Relaxed point defects in K2Sn2O3 (I213)

Each is one defect in a periodic cell, named by the atoms that it adds and removes. Nearby atoms may have rearranged, and its site needn't be the most stable one. Unless it was free, the lattice is the bulk crystal's, which may come from another functional.

One Sn vacancy (K16O24Sn15, charge -2), loosely relaxed in r2SCAN+rVV10:
55
Lattice="-8.2768 -8.2768 0 -8.2768 0 -8.2768 0 -8.2768 -8.2768" pbc="T T T"
K -14.916 -14.914 -14.923
K -10.216 -10.376 -14.404
O -8.617 -8.305 -14.192
O -12.397 -10.35 -12.614
O -10.35 -12.618 -12.397
Sn -12.401 -12.404 -12.395
Sn -4.175 -8.298 -12.412
O -6.194 -8.121 -12.361
Sn -8.284 -8.329 -12.262
O -8.248 -10.434 -12.103
K -10.429 -10.429 -10.428
K -6.104 -10.279 -10.416
K -14.4 -10.214 -10.373
O -3.934 -8.298 -10.354
O -12.122 -8.247 -10.432
O -12.597 -12.395 -10.346
K -6.128 -6.284 -10.281
K -10.411 -6.103 -10.274
K -10.368 -14.401 -10.209
O -8.284 -14.154 -8.638
O -8.242 -6.178 -8.415
Sn -8.322 -12.23 -8.273
O -14.181 -8.629 -8.295
O -6.189 -8.4 -8.269
Sn -12.253 -8.289 -8.329
Sn -8.257 -8.252 -8.259
Sn -4.147 -8.256 -8.31
Sn -12.414 -4.182 -8.301
Sn -8.304 -4.136 -8.251
Sn -4.161 -4.145 -8.285
O -10.353 -3.932 -8.291
O -10.43 -12.11 -8.236
O -12.349 -6.202 -8.118
O -4.108 -6.212 -8.138
K -1.813 -6.21 -6.49
K -6.277 -6.276 -6.288
K -10.279 -6.135 -6.283
O -8.117 -12.368 -6.191
O -8.414 -8.272 -6.19
O -8.141 -4.12 -6.209
K -6.481 -1.827 -6.207
K -10.279 -10.411 -6.097
K -6.28 -10.278 -6.13
O -4.158 -2.084 -4.308
Sn -8.301 -12.413 -4.175
Sn -4.134 -8.283 -4.164
O -2.085 -4.305 -4.155
Sn -8.246 -8.305 -4.147
O -6.2 -8.133 -4.133
Sn -8.285 -4.166 -4.146
Sn -4.14 -4.141 -4.131
O -8.296 -10.352 -3.928
K -2.168 -2.17 -2.168
O -4.296 -4.153 -2.081
K -6.204 -6.488 -1.827

One interstitial O atom (K16O25Sn16, charge -2), relaxed in r2SCAN+rVV10:
57
Lattice="-8.2768 -8.2768 0 -8.2768 0 -8.2768 0 -8.2768 -8.2768" pbc="T T T"
K -14.537 -14.553 -14.627
O -8.445 -8.303 -14.537
K -10.277 -10.435 -14.434
O -10.363 -12.619 -12.48
O -12.408 -10.345 -12.549
Sn -8.259 -8.304 -12.495
O -6.208 -8.133 -12.46
Sn -12.415 -12.414 -12.41
Sn -12.413 -8.276 -12.41
O -8.328 -10.349 -12.277
K -6.163 -10.273 -10.493
O -12.576 -12.555 -10.391
K -10.522 -10.447 -10.356
K -14.3 -10.245 -10.358
O -3.993 -8.411 -10.41
O -12.243 -8.139 -10.39
K -10.484 -14.442 -10.254
K -6.078 -6.347 -10.233
K -10.472 -6.068 -10.235
O -8.272 -14.483 -8.484
O -8.272 -6.208 -8.48
O -12.405 -10.347 -8.355
O -10.372 -12.384 -8.291
Sn -8.344 -12.438 -8.308
Sn -4.129 -12.263 -8.348
O -6.24 -8.5 -8.324
Sn -4.145 -8.43 -8.341
Sn -16.485 -8.252 -8.309
O -14.457 -8.316 -8.298
Sn -12.348 -8.267 -8.285
Sn -8.288 -8.269 -8.288
Sn -4.203 -4.153 -8.286
Sn -8.263 -4.147 -8.288
O -10.311 -3.916 -8.332
O -3.99 -6.451 -8.159
O -12.561 -5.963 -8.151
K -6.214 -6.298 -6.388
K -10.339 -6.117 -6.394
K -2.014 -6.143 -6.357
O -8.102 -12.389 -6.26
K -10.362 -10.408 -6.301
K -6.191 -2.008 -6.3
K -6.274 -10.256 -6.153
O -8.431 -8.28 -6.237
O -8.12 -4.135 -6.237
O -4.139 -2.07 -4.438
Sn -8.292 -12.395 -4.218
Sn -8.235 -8.299 -4.196
O -6.19 -8.081 -4.193
O -2.067 -4.287 -4.187
Sn -8.316 -4.122 -4.197
Sn -4.124 -4.112 -4.176
Sn -4.152 -0.029 -4.17
O -8.226 -10.351 -3.999
K -2.11 -2.148 -2.218
O -4.286 -4.025 -2.14
K -6.069 -6.253 -1.975

One interstitial K atom (K17O24Sn16, charge +1), relaxed in r2SCAN+rVV10:
57
Lattice="-8.2768 -8.2768 0 -8.2768 0 -8.2768 0 -8.2768 -8.2768" pbc="T T T"
K -14.581 -14.449 -14.519
O -8.524 -8.195 -14.453
K -10.081 -10.855 -14.421
O -12.237 -10.171 -12.63
O -6.231 -8.12 -12.529
O -10.34 -12.612 -12.418
Sn -12.382 -12.275 -12.385
O -8.229 -10.429 -12.352
Sn -8.238 -8.364 -12.421
Sn -12.587 -8.21 -11.965
O -4.015 -8.046 -10.593
K -6.142 -10.338 -10.548
K -10.37 -10.436 -10.405
K -6.191 -6.253 -10.406
K -10.391 -14.388 -10.28
O -12.559 -12.426 -10.347
K -14.499 -10.32 -10.248
K -10.436 -6.155 -10.233
O -12.314 -8.596 -10.031
Sn -4.306 -8.344 -8.646
O -6.326 -8.456 -8.527
O -8.276 -6.261 -8.504
O -8.239 -14.385 -8.366
Sn -8.259 -12.317 -8.277
O -10.329 -12.199 -8.287
Sn -8.339 -8.293 -8.258
Sn -4.099 -4.259 -8.306
Sn -12.36 -4.161 -8.298
Sn -8.243 -4.25 -8.256
O -10.295 -4.048 -8.323
Sn -8.263 -16.448 -8.22
O -14.535 -8.436 -8.134
O -12.443 -6.211 -8.11
Sn -12.486 -8.268 -8.043
O -3.986 -6.356 -8.042
K -6.235 -6.372 -6.275
K -10.261 -6.188 -6.286
K -1.809 -5.679 -6.295
O -8.085 -12.224 -6.219
O -8.278 -8.273 -6.192
O -8.082 -4.321 -6.184
K -10.261 -10.37 -6.117
K -6.235 -10.175 -6.107
K -2.743 -8.262 -6.144
K -6.296 -2.09 -6.137
Sn -12.461 -8.277 -4.322
O -4.135 -2.061 -4.311
Sn -8.257 -12.311 -4.145
Sn -8.341 -8.271 -4.128
O -2.029 -4.27 -4.08
Sn -8.269 -4.217 -4.129
Sn -4.089 -4.115 -4.109
O -8.321 -10.302 -3.889
O -6.328 -8.141 -3.832
O -4.293 -4.136 -2.065
K -2.168 -2.125 -2.148
K -6.164 -6.203 -1.856

One interstitial Sn atom (K16O24Sn17, charge +4), loosely relaxed in r2SCAN+rVV10:
57
Lattice="-8.2768 -8.2768 0 -8.2768 0 -8.2768 0 -8.2768 -8.2768" pbc="T T T"
Sn -12.411 -12.445 -16.454
K -14.581 -14.429 -14.519
K -10.2 -10.389 -14.402
O -8.722 -7.794 -14.083
O -12.343 -10.153 -12.731
O -5.846 -8.119 -12.631
Sn -10.089 -7.125 -12.556
Sn -12.403 -12.231 -12.512
O -10.356 -12.408 -12.446
O -8.005 -10.439 -12.225
Sn -7.746 -8.49 -12.236
O -12.724 -12.227 -10.515
K -10.41 -10.295 -10.515
K -10.474 -14.347 -10.395
K -5.929 -10.437 -10.267
K -14.666 -10.237 -10.295
O -3.861 -8.408 -10.345
K -6.091 -6.188 -10.349
O -12.411 -8.223 -10.247
K -10.497 -6.151 -9.711
O -10.354 -12.121 -8.57
O -8.364 -14.423 -8.471
Sn -12.439 -12.288 -8.515
Sn -8.303 -12.342 -8.404
O -8.194 -6.199 -8.411
O -4.241 -6.076 -8.382
O -6.168 -8.466 -8.34
Sn -8.193 -8.247 -8.329
Sn -4.153 -8.133 -8.321
Sn -12.593 -8.249 -8.16
Sn -8.296 -4.161 -8.182
O -10.366 -4.027 -8.077
O -14.643 -8.384 -8.03
Sn -0.106 -8.132 -8.044
O -12.478 -6.213 -7.924
K -2.173 -5.76 -6.844
K -10.313 -10.424 -6.359
O -8.282 -12.288 -6.338
O -8.459 -8.36 -6.288
K -6.295 -6.292 -6.337
K -6.302 -10.242 -6.236
K -10.27 -6.144 -6.223
O -8.031 -4.161 -6.16
K -6.098 -2.204 -6.153
Sn -8.235 -12.416 -4.318
Sn -8.46 -8.394 -4.269
O -3.918 -2.339 -4.298
O -1.997 -5.051 -4.191
Sn -8.307 -4.215 -4.153
Sn -3.853 -0.289 -4.082
O -8.473 -10.428 -3.964
O -6.432 -8.07 -4.044
Sn -4.108 -4.353 -3.998
Sn -4.459 -8.277 -3.942
O -4.137 -4.266 -1.987
K -6.243 -6.257 -1.881
K -2.078 -2.251 -1.945

One interstitial Sn atom (K16O24Sn17, charge +2), loosely relaxed in r2SCAN+rVV10:
57
Lattice="-8.2768 -8.2768 0 -8.2768 0 -8.2768 0 -8.2768 -8.2768" pbc="T T T"
K -14.553 -14.744 -14.585
K -10.391 -10.403 -14.487
O -8.487 -8.389 -14.461
Sn -12.625 -12.524 -12.554
O -12.536 -10.364 -12.585
O -10.577 -12.397 -12.488
Sn -8.443 -12.436 -12.475
Sn -8.205 -8.384 -12.457
O -6.154 -8.136 -12.451
O -8.056 -10.438 -12.318
Sn -8.329 -4.133 -12.339
Sn -11.253 -10.455 -10.86
K -5.759 -10.268 -10.555
O -12.557 -12.124 -10.431
K -14.675 -10.254 -10.437
O -12.441 -8.594 -10.434
O -3.971 -8.248 -10.359
K -10.437 -14.411 -10.266
K -6.169 -6.262 -10.309
K -10.425 -6.181 -10.282
K -8.451 -10.399 -9.828
O -8.121 -5.985 -8.463
O -8.429 -14.715 -8.399
O -6.364 -8.473 -8.413
Sn -12.433 -4.25 -8.361
Sn -12.323 -12.394 -8.261
O -10.262 -12.291 -8.316
O -14.539 -8.514 -8.266
Sn -12.5 -8.36 -8.313
Sn -4.293 -8.204 -8.327
O -10.399 -3.996 -8.304
O -12.422 -6.313 -8.247
O -4.227 -6.145 -8.223
Sn -8.341 -3.985 -8.242
Sn -8.327 -0.182 -8.222
Sn -8.229 -12.748 -8.071
Sn -8.368 -7.949 -8.146
K -10.371 -6.055 -6.32
K -6.322 -6.137 -6.27
K -10.231 -10.411 -6.185
K -6.45 -10.255 -6.21
K -2.052 -6.271 -6.237
O -8.234 -4.134 -6.199
O -8.11 -12.695 -6.059
O -8.467 -8.029 -6.123
K -6.244 -2.058 -6.113
O -4.005 -2.042 -4.32
Sn -4.362 -8.188 -4.207
Sn -4.086 -4.123 -4.17
O -8.361 -10.34 -4.128
Sn -12.374 -8.255 -4.145
Sn -8.395 -8.274 -4.115
O -6.344 -8.049 -4.126
O -2.078 -4.413 -4.137
K -2.161 -2.149 -2.151
O -4.313 -4.224 -2.129
K -6.25 -6.317 -1.958

One interstitial Sn atom (K16O24Sn17, charge +3, atomic moments summing to 0.7 μB), loosely relaxed in r2SCAN+rVV10:
57
Lattice="-8.2768 -8.2768 0 -8.2768 0 -8.2768 0 -8.2768 -8.2768" pbc="T T T"
Sn -12.427 -12.433 -16.451
Sn -8.376 -8.144 -16.282
K -14.579 -14.425 -14.536
K -10.194 -10.365 -14.353
O -8.697 -7.751 -14.038
O -5.792 -8.241 -12.9
O -12.378 -10.206 -12.7
Sn -12.39 -12.271 -12.501
Sn -10.023 -7.1 -12.485
O -10.339 -12.422 -12.419
O -8.032 -10.403 -12.325
Sn -7.637 -8.464 -12.202
O -12.708 -12.254 -10.498
K -10.41 -10.288 -10.514
K -10.475 -14.365 -10.389
O -3.989 -8.374 -10.381
K -5.939 -10.447 -10.275
K -14.628 -10.24 -10.336
O -12.411 -8.211 -10.286
K -6.103 -6.169 -10.308
K -10.51 -6.119 -9.684
O -10.353 -12.142 -8.552
O -8.369 -14.439 -8.467
Sn -12.436 -12.295 -8.496
Sn -8.302 -12.358 -8.397
O -8.202 -6.189 -8.406
O -4.257 -6.084 -8.351
O -6.204 -8.468 -8.318
Sn -8.234 -8.244 -8.297
Sn -4.185 -8.149 -8.342
Sn -12.584 -8.25 -8.201
Sn -8.308 -4.149 -8.17
O -14.641 -8.39 -8.098
O -10.38 -3.998 -8.058
O -12.49 -6.207 -7.94
K -2.181 -5.801 -6.824
O -8.264 -12.286 -6.334
K -10.299 -10.426 -6.336
K -6.308 -6.308 -6.314
K -6.318 -10.242 -6.209
O -8.457 -8.335 -6.244
K -10.264 -6.137 -6.208
O -8.04 -4.192 -6.154
K -6.097 -2.211 -6.178
Sn -8.242 -12.422 -4.306
O -3.899 -2.314 -4.276
Sn -8.449 -8.384 -4.217
O -2.004 -4.994 -4.211
Sn -12.111 -8.529 -4.126
Sn -8.283 -4.181 -4.137
O -8.499 -10.439 -3.963
Sn -4.43 -8.279 -4.007
O -6.415 -8.149 -4.031
Sn -4.102 -4.322 -4.01
O -4.139 -4.248 -1.986
K -6.244 -6.284 -1.906
K -2.103 -2.216 -1.949

One interstitial Sn atom (K16O24Sn17, charge +1, atomic moments summing to 0.5 μB), loosely relaxed in r2SCAN+rVV10:
57
Lattice="-8.2768 -8.2768 0 -8.2768 0 -8.2768 0 -8.2768 -8.2768" pbc="T T T"
K -14.526 -14.736 -14.487
K -10.345 -10.426 -14.407
O -8.491 -8.331 -14.435
O -10.455 -12.544 -12.604
Sn -12.487 -12.458 -12.491
O -8.002 -10.489 -12.427
O -12.583 -10.295 -12.44
Sn -8.225 -8.433 -12.424
O -6.172 -8.133 -12.38
Sn -8.37 -4.143 -12.272
K -5.839 -10.186 -10.468
Sn -11.486 -10.128 -10.547
O -12.563 -8.224 -10.477
O -12.507 -12.19 -10.417
K -14.711 -10.221 -10.446
O -3.926 -8.251 -10.361
K -10.389 -14.378 -10.299
K -10.507 -6.192 -10.272
K -6.118 -6.245 -10.28
K -8.658 -10.743 -10.027
O -8.285 -6.135 -8.533
O -8.387 -14.704 -8.415
Sn -12.231 -12.356 -8.281
O -10.157 -12.316 -8.283
O -6.206 -8.394 -8.29
Sn -12.533 -8.265 -8.262
Sn -4.146 -8.18 -8.314
Sn -8.266 -8.137 -8.257
Sn -8.356 -4.1 -8.338
O -10.403 -3.984 -8.314
O -14.547 -8.536 -8.232
O -12.53 -6.2 -8.179
O -4.126 -6.129 -8.243
Sn -8.328 -0.164 -8.186
Sn -8.148 -12.754 -7.977
K -6.304 -6.188 -6.409
K -10.356 -6.122 -6.406
O -8.142 -4.176 -6.308
K -10.266 -10.437 -6.18
K -6.411 -10.281 -6.164
O -8.55 -8.186 -6.24
K -2.04 -6.231 -6.216
K -6.215 -2.087 -6.151
O -8.104 -12.773 -5.972
Sn -4.377 -8.116 -4.284
O -6.371 -8.04 -4.285
Sn -8.364 -4.232 -4.314
O -4.056 -2.053 -4.297
Sn -8.409 -8.279 -4.217
O -8.381 -10.348 -4.11
Sn -12.391 -8.272 -4.142
O -2.123 -4.393 -4.115
Sn -4.142 -4.119 -4.131
K -2.185 -2.141 -2.151
O -4.37 -4.161 -2.093
K -6.258 -6.303 -1.987
Sn -4.18 -4.153 -0.046

O in place of one K atom (K15O25Sn16, charge +1), loosely relaxed in r2SCAN+rVV10:
56
Lattice="-8.2768 -8.2768 0 -8.2768 0 -8.2768 0 -8.2768 -8.2768" pbc="T T T"
K -10.371 -10.465 -14.471
O -8.505 -8.463 -14.51
O -12.559 -10.426 -12.671
O -10.58 -12.748 -12.591
Sn -8.492 -12.47 -12.523
Sn -8.232 -8.393 -12.497
O -6.202 -8.458 -12.363
Sn -12.457 -8.355 -12.389
Sn -4.192 -8.29 -12.433
Sn -12.582 -12.389 -12.301
O -8.399 -10.46 -12.258
O -14.665 -12.715 -12.186
K -6.13 -10.38 -10.458
K -10.444 -10.435 -10.403
K -14.448 -10.334 -10.392
O -12.283 -8.413 -10.36
O -3.933 -8.296 -10.398
K -10.441 -14.461 -10.314
O -12.53 -12.451 -10.32
K -6.157 -6.361 -10.319
K -10.398 -6.266 -10.283
O -8.268 -6.235 -8.506
O -8.38 -14.535 -8.443
Sn -8.278 -12.51 -8.405
O -14.524 -8.538 -8.367
O -6.201 -8.454 -8.378
Sn -4.146 -8.297 -8.361
Sn -12.393 -4.229 -8.354
O -10.319 -12.261 -8.336
Sn -12.52 -8.264 -8.298
Sn -8.241 -8.275 -8.316
O -12.358 -6.247 -8.307
Sn -8.318 -4.192 -8.298
Sn -4.07 -4.224 -8.277
O -10.355 -4.01 -8.292
Sn -8.264 -0.016 -8.252
O -4.09 -6.262 -8.107
O -8.167 -12.095 -6.401
K -10.28 -10.295 -6.354
K -10.341 -6.221 -6.391
K -6.21 -10.197 -6.292
O -8.377 -8.288 -6.259
K -6.253 -6.287 -6.344
K -1.912 -6.225 -6.302
O -8.117 -4.202 -6.245
K -6.277 -2.052 -6.165
Sn -8.194 -12.141 -4.453
O -3.861 -2.062 -4.378
Sn -8.247 -8.212 -4.227
O -6.209 -8.07 -4.167
Sn -3.87 -4.093 -4.151
O -1.747 -4.501 -4.009
O -8.281 -10.252 -3.883
O -4.229 -4.156 -2.155
K -2.084 -2.103 -2.094
K -6.148 -6.321 -1.978

O in place of one K atom (K15O25Sn16, charge -1), loosely relaxed in r2SCAN+rVV10:
56
Lattice="-8.2768 -8.2768 0 -8.2768 0 -8.2768 0 -8.2768 -8.2768" pbc="T T T"
K -10.273 -10.457 -14.552
O -8.491 -8.422 -14.523
O -14.154 -12.697 -12.816
O -10.529 -12.801 -12.657
O -12.222 -10.245 -12.662
Sn -16.499 -12.544 -12.494
Sn -8.428 -12.46 -12.485
Sn -8.309 -8.338 -12.495
Sn -4.267 -8.286 -12.439
Sn -12.379 -12.19 -12.288
O -8.424 -10.436 -12.263
O -6.297 -8.348 -12.289
K -14.449 -10.311 -10.438
K -6.17 -10.327 -10.431
O -12.245 -8.334 -10.357
O -3.978 -8.288 -10.389
K -6.141 -6.242 -10.412
K -10.439 -14.461 -10.319
O -12.511 -12.364 -10.316
K -10.365 -10.325 -10.328
K -10.395 -6.118 -10.341
O -8.395 -14.553 -8.524
O -8.242 -6.259 -8.469
O -10.295 -12.248 -8.386
O -14.505 -8.52 -8.385
O -10.304 -4.016 -8.378
Sn -12.322 -12.451 -8.267
O -6.175 -8.489 -8.271
Sn -12.484 -8.252 -8.295
Sn -8.212 -8.308 -8.275
Sn -4.135 -8.278 -8.348
O -12.335 -6.23 -8.274
Sn -12.38 -4.203 -8.323
Sn -8.267 -4.208 -8.294
Sn -8.262 -0.021 -8.275
Sn -8.243 -12.529 -8.236
O -4.118 -6.22 -8.153
K -10.304 -6.256 -6.396
K -6.278 -6.329 -6.305
K -1.946 -6.164 -6.291
O -8.33 -12.383 -6.235
O -8.407 -8.316 -6.234
O -8.152 -4.192 -6.227
K -6.319 -2.007 -6.151
K -10.253 -10.478 -6.125
K -6.271 -10.413 -6.132
O -4.113 -2.047 -4.373
Sn -8.249 -8.408 -4.185
O -2.165 -4.297 -4.19
Sn -4.166 -4.109 -4.151
O -6.205 -8.164 -4.127
Sn -4.153 -8.209 -4.107
O -8.199 -10.45 -3.999
K -2.128 -2.205 -2.253
O -4.361 -4.124 -2.087
K -6.168 -6.297 -1.973

O in place of one K atom (K15O25Sn16, charge -3), relaxed in r2SCAN+rVV10:
56
Lattice="-8.2768 -8.2768 0 -8.2768 0 -8.2768 0 -8.2768 -8.2768" pbc="T T T"
Sn -8.288 -8.302 -16.523
O -12.259 -12.304 -14.501
O -8.487 -8.453 -14.488
K -10.368 -10.524 -14.379
Sn -12.499 -12.52 -12.476
Sn -8.362 -12.456 -12.422
O -12.49 -10.4 -12.421
Sn -8.29 -8.342 -12.45
Sn -4.231 -8.289 -12.413
O -10.382 -12.657 -12.264
Sn -12.454 -8.375 -12.349
O -6.266 -8.255 -12.275
O -8.337 -10.403 -12.2
K -10.532 -10.538 -10.388
K -14.411 -10.367 -10.424
K -6.109 -10.403 -10.444
O -12.261 -8.321 -10.313
O -4.004 -8.324 -10.343
K -6.117 -6.247 -10.285
K -10.518 -6.098 -10.321
K -10.558 -14.396 -10.218
O -12.613 -12.353 -10.113
O -8.414 -14.547 -8.461
O -8.298 -6.233 -8.487
O -10.375 -3.983 -8.453
O -14.54 -8.53 -8.376
Sn -4.228 -12.432 -8.253
O -6.264 -8.483 -8.268
Sn -4.205 -8.325 -8.295
Sn -12.508 -8.234 -8.263
O -12.384 -6.222 -8.27
Sn -8.361 -4.168 -8.279
Sn -8.292 -12.504 -8.248
O -10.349 -12.293 -8.176
Sn -8.307 -8.277 -8.248
Sn -4.141 -4.183 -8.141
O -4.16 -6.284 -8.036
K -6.344 -6.305 -6.289
K -1.97 -6.219 -6.301
K -10.431 -6.071 -6.303
O -8.109 -12.309 -6.236
K -6.168 -10.403 -6.156
O -8.483 -8.233 -6.197
O -8.238 -4.178 -6.214
K -10.272 -10.428 -6.143
K -6.34 -2.013 -6.136
O -4.161 -2.071 -4.391
O -2.08 -4.344 -4.308
Sn -4.154 -4.173 -4.314
Sn -8.302 -12.45 -4.22
Sn -8.277 -8.332 -4.15
O -6.231 -8.114 -4.14
O -8.299 -10.381 -3.975
O -4.323 -4.319 -2.346
K -2.265 -2.25 -2.23
K -6.146 -6.286 -1.951

O in place of one K atom (K15O25Sn16, charge -2, atomic moments summing to 0.7 μB), loosely relaxed in r2SCAN+rVV10:
56
Lattice="-8.2768 -8.2768 0 -8.2768 0 -8.2768 0 -8.2768 -8.2768" pbc="T T T"
Sn -8.292 -8.311 -16.528
O -12.478 -12.336 -14.521
O -8.52 -8.454 -14.5
K -10.391 -10.533 -14.4
Sn -8.287 -8.331 -12.472
Sn -12.459 -12.476 -12.431
Sn -8.346 -12.43 -12.426
O -12.469 -10.397 -12.424
Sn -4.229 -8.287 -12.412
O -10.378 -12.638 -12.315
Sn -12.454 -8.366 -12.346
O -6.261 -8.27 -12.308
O -8.346 -10.386 -12.203
K -10.493 -10.5 -10.387
K -6.141 -10.353 -10.427
K -14.421 -10.348 -10.416
K -10.509 -14.428 -10.257
O -12.267 -8.34 -10.311
O -4.011 -8.31 -10.347
K -6.146 -6.296 -10.297
K -10.472 -6.143 -10.315
O -12.644 -12.414 -10.21
O -8.416 -14.554 -8.466
O -8.292 -6.24 -8.468
O -14.537 -8.528 -8.357
O -10.354 -3.998 -8.423
O -10.343 -12.285 -8.259
O -6.251 -8.481 -8.266
Sn -4.195 -8.322 -8.3
Sn -12.508 -8.235 -8.264
O -12.368 -6.221 -8.309
Sn -8.327 -4.183 -8.268
Sn -8.282 -12.522 -8.238
Sn -8.298 -8.285 -8.241
Sn -4.12 -4.207 -8.206
O -4.147 -6.277 -8.053
K -6.326 -6.312 -6.279
K -1.974 -6.201 -6.283
K -10.423 -6.085 -6.296
O -8.212 -12.323 -6.225
K -10.275 -10.434 -6.155
O -8.474 -8.252 -6.196
O -8.225 -4.171 -6.211
K -6.208 -10.406 -6.148
K -6.335 -2 -6.139
O -4.133 -2.07 -4.372
Sn -8.298 -12.44 -4.207
Sn -8.275 -8.331 -4.152
O -2.083 -4.34 -4.195
Sn -4.137 -4.139 -4.235
O -6.228 -8.122 -4.134
O -8.288 -10.38 -3.968
O -4.369 -4.246 -2.23
K -2.214 -2.198 -2.2
K -6.167 -6.307 -1.958
Sn -4.159 -4.187 -0.031

O in place of one Sn atom (K16O25Sn15, charge -2), loosely relaxed in r2SCAN+rVV10:
56
Lattice="-8.2768 -8.2768 0 -8.2768 0 -8.2768 0 -8.2768 -8.2768" pbc="T T T"
K -14.978 -14.975 -14.998
K -10.223 -10.409 -14.408
O -8.637 -8.368 -14.134
O -12.382 -10.371 -12.608
O -10.349 -12.621 -12.404
Sn -12.398 -12.419 -12.369
Sn -12.389 -8.309 -12.432
Sn -4.198 -8.315 -12.394
O -6.208 -8.129 -12.343
Sn -8.29 -8.362 -12.21
O -8.229 -10.473 -12.022
K -10.439 -10.461 -10.428
K -6.088 -10.305 -10.386
K -14.407 -10.232 -10.352
O -12.1 -8.28 -10.421
O -12.568 -12.381 -10.31
O -3.962 -8.301 -10.34
K -6.13 -6.293 -10.264
K -10.399 -6.123 -10.256
K -10.409 -14.39 -10.241
O -8.05 -13.71 -9.104
O -8.583 -14.985 -8.566
O -8.215 -6.17 -8.405
Sn -12.185 -8.324 -8.306
Sn -4.15 -8.258 -8.295
Sn -8.262 -8.25 -8.26
Sn -12.432 -4.226 -8.294
Sn -8.315 -4.131 -8.25
O -10.371 -3.965 -8.287
O -14.097 -8.727 -8.244
O -6.193 -8.427 -8.241
Sn -4.181 -4.153 -8.246
O -10.434 -12.139 -8.14
Sn -8.385 -11.957 -8.14
O -12.35 -6.243 -8.103
O -4.153 -6.212 -8.123
K -1.869 -6.272 -6.432
K -6.296 -6.29 -6.271
K -10.27 -6.139 -6.27
O -8.132 -12.525 -6.192
O -8.425 -8.29 -6.191
O -8.145 -4.104 -6.214
K -6.492 -1.85 -6.165
K -6.249 -10.279 -6.088
K -10.347 -10.384 -6.005
O -4.183 -2.109 -4.263
Sn -0.036 -4.172 -4.157
Sn -8.24 -8.325 -4.15
O -6.186 -8.188 -4.148
O -2.091 -4.313 -4.128
Sn -8.273 -4.196 -4.142
Sn -4.152 -4.171 -4.115
O -8.299 -10.387 -3.981
O -4.304 -4.203 -2.071
K -2.162 -2.159 -2.138
K -6.121 -6.646 -1.849

O in place of one Sn atom (K16O25Sn15, charge -4), loosely relaxed in r2SCAN+rVV10:
56
Lattice="-8.2768 -8.2768 0 -8.2768 0 -8.2768 0 -8.2768 -8.2768" pbc="T T T"
K -14.868 -14.904 -14.885
K -10.228 -10.385 -14.397
O -8.598 -8.336 -14.258
O -12.362 -10.353 -12.611
Sn -4.212 -8.287 -12.42
O -10.367 -12.631 -12.303
Sn -8.304 -12.451 -12.344
Sn -12.414 -12.391 -12.303
Sn -8.344 -8.297 -12.309
O -6.246 -8.119 -12.327
O -8.291 -10.409 -12.1
K -10.449 -10.435 -10.402
K -6.114 -10.268 -10.425
O -12.138 -8.247 -10.384
O -3.977 -8.249 -10.378
O -12.638 -12.293 -10.261
K -6.107 -6.267 -10.261
K -10.409 -6.084 -10.271
K -14.588 -10.068 -10.198
K -10.155 -14.579 -10.084
O -8.146 -13.956 -8.58
O -8.228 -6.142 -8.483
Sn -8.251 -8.283 -8.445
O -6.144 -8.392 -8.314
Sn -12.088 -8.267 -8.275
Sn -4.128 -8.257 -8.327
Sn -12.404 -4.176 -8.271
O -10.347 -3.921 -8.263
Sn -8.295 -4.13 -8.2
Sn -4.159 -4.146 -8.211
O -10.431 -12.067 -8.147
Sn -8.306 -12.077 -8.139
O -12.311 -6.19 -8.061
O -4.058 -6.213 -8.115
O -13.972 -8.695 -8.035
O -8.45 -8.408 -6.489
K -1.769 -6.196 -6.495
K -6.408 -6.416 -6.252
K -10.171 -6.236 -6.219
O -8.075 -12.471 -6.105
K -6.374 -10.164 -6.05
O -8.18 -4.191 -6.137
K -6.502 -1.891 -6.119
K -10.257 -10.335 -6.007
O -4.2 -2.081 -4.278
O -2.112 -4.326 -4.15
O -8.32 -10.354 -4.068
Sn -4.164 -8.281 -4.12
O -6.205 -8.142 -4.112
Sn -4.158 -4.142 -4.096
Sn -0.039 -4.101 -4.102
Sn -8.338 -8.248 -3.922
K -2.047 -2.044 -2.062
O -4.297 -4.147 -2.044
O -8.46 -8.428 -1.948
K -6.299 -6.711 -1.691

O in place of one Sn atom (K16O25Sn15, charge -1, atomic moments summing to 0.8 μB), loosely relaxed in r2SCAN+rVV10:
56
Lattice="-8.2768 -8.2768 0 -8.2768 0 -8.2768 0 -8.2768 -8.2768" pbc="T T T"
K -14.923 -14.957 -14.924
K -10.213 -10.396 -14.403
O -8.651 -8.312 -14.062
O -12.381 -10.371 -12.609
O -10.357 -12.628 -12.406
Sn -12.409 -12.421 -12.379
Sn -12.406 -8.309 -12.447
Sn -4.194 -8.328 -12.376
O -6.206 -8.133 -12.311
Sn -8.254 -8.413 -12.153
O -8.214 -10.502 -12.007
K -10.479 -10.476 -10.458
K -6.061 -10.35 -10.372
O -12.106 -8.265 -10.436
O -12.59 -12.383 -10.319
K -14.417 -10.223 -10.332
O -3.939 -8.312 -10.327
K -6.14 -6.275 -10.264
K -10.401 -6.114 -10.286
K -10.435 -14.399 -10.239
O -8.084 -13.596 -9.233
O -8.487 -14.849 -8.592
O -8.263 -6.217 -8.411
O -6.215 -8.461 -8.265
Sn -12.147 -8.308 -8.335
Sn -8.267 -8.275 -8.26
Sn -4.167 -8.257 -8.288
Sn -12.405 -4.232 -8.296
Sn -4.207 -4.151 -8.257
O -10.352 -3.949 -8.282
O -14.053 -8.718 -8.198
Sn -8.31 -4.168 -8.245
O -10.459 -12.124 -8.143
Sn -8.434 -11.894 -8.15
O -12.324 -6.248 -8.098
O -4.176 -6.21 -8.128
K -1.873 -6.249 -6.447
K -6.296 -6.302 -6.259
O -8.113 -12.479 -6.229
O -8.443 -8.329 -6.21
K -10.276 -6.159 -6.25
O -8.137 -4.12 -6.21
K -6.232 -10.297 -6.096
K -6.479 -1.869 -6.145
K -10.382 -10.383 -5.994
O -4.194 -2.116 -4.251
Sn -8.245 -8.345 -4.162
O -2.092 -4.32 -4.172
Sn -0.039 -4.177 -4.185
O -6.2 -8.189 -4.136
Sn -8.288 -4.225 -4.138
Sn -4.155 -4.181 -4.119
O -8.293 -10.401 -3.96
O -4.272 -4.218 -2.073
K -2.156 -2.179 -2.139
K -6.116 -6.633 -1.827
